Relaxed structures from a DFT study of gaseous GaFCl2; name: dichlorofluorogallium

They can include metastable forms and fragments. An ion may have rearranged or come apart. Learned potentials proposed many of the starting structures.

The neutral form of GaFCl2 (2 Cl, 1 F and 1 Ga atoms, singlet), relaxed in ωB97X-D3(BJ):
4
pbc="F F F"
Ga 0.014 0.039 -0.052
F 0.374 1.066 -1.406
Cl 1.503 -0.269 1.398
Cl -1.892 -0.837 0.06

The cation of GaFCl2 (2 Cl, 1 F and 1 Ga atoms, charge +1, doublet), relaxed in ωB97X-D3(BJ):
4
pbc="F F F"
Ga 0.071 0.276 -0.293
F 0.373 1.423 -1.492
Cl 1.031 -0.639 1.402
Cl -1.475 -1.059 0.383

The anion of GaFCl2 (2 Cl, 1 F and 1 Ga atoms, charge -1, doublet), relaxed in ωB97X-D3(BJ):
4
pbc="F F F"
Ga -0.165 0.54 0.193
F 0.416 0.872 -1.495
Cl 1.563 -0.418 1.289
Cl -1.814 -0.994 0.014
